Relaxed point defects in BiAsTe3 (Fdd2)

Each is one defect in a periodic cell, named by the atoms that it adds and removes. Nearby atoms may have rearranged, and its site needn't be the most stable one. Unless it was free, the lattice is the bulk crystal's, which may come from another functional.

One Bi vacancy (As12Bi11Te36), relaxed in r2SCAN+rVV10:
59
Lattice="0 0 -11.933 12.9137 0 5.9665 0 -13.1291 -17.8995" pbc="T T T"
As 2.279 -12.673 -27.16
Te 0.119 -11.088 -26.777
Bi 4.276 -10.95 -23.892
Te 6.626 -13.025 -23.764
As 6.443 -12.723 -21.118
Te 8.553 -11.056 -21.05
Te 0.131 -6.672 -20.866
Te 4.38 -11.068 -20.722
As 4.31 -6.133 -18.173
Te 2.041 -8.71 -18.122
Te 10.706 -8.744 -18.12
Bi 0.102 -11.071 -17.983
Te 2.522 -12.814 -17.856
Bi 8.505 -10.967 -17.922
Te 10.925 -13.041 -17.845
Te 6.521 -8.644 -17.776
As 10.838 -12.741 -15.209
Te 12.887 -11.005 -15.16
Te 4.326 -10.96 -15.035
Bi 2.086 -8.67 -14.966
Bi 10.706 -8.731 -14.976
Te 8.502 -6.483 -14.862
Bi 2.162 -4.386 -14.935
Te 8.721 -11.101 -14.77
Te 4.404 -6.621 -14.837
As 12.893 -6.953 -12.241
As 4.2 -6.845 -12.184
As 0.006 -6.191 -12.22
As 8.681 -6.156 -12.2
Te 6.352 -8.629 -12.104
Te 6.581 -4.448 -12.122
Te 10.838 -8.617 -11.863
Te 2.05 -4.524 -11.874
Te 2.205 -8.626 -11.834
Te 10.764 -4.504 -11.848
As 6.472 -0.424 -9.192
Te 4.417 -2.141 -9.131
Bi 6.367 -8.673 -8.972
Bi 6.592 -4.446 -9.007
Te 8.762 -6.685 -8.91
Te 4.213 -6.471 -8.895
Te 12.781 -6.508 -8.906
Te 8.591 -2.072 -8.799
As 8.738 -6.917 -6.252
Te 10.756 -4.633 -6.217
Te 2.258 -4.416 -6.195
Bi 4.407 -2.107 -5.991
Te 6.429 -4.543 -5.852
Te 11.359 -0.842 -5.851
Te 2.064 -0.132 -5.904
Te 12.829 -1.962 -3.807
As 10.611 -0.376 -3.315
Bi 10.811 -4.491 -3.173
As 2.049 -0.472 -3.224
Te 8.647 -2.156 -3.148
Te 0.032 -2.135 -2.995
Te 4.21 -2.069 -2.848
Bi 8.744 -2.13 -0.013
Te 6.368 -0.141 0.097
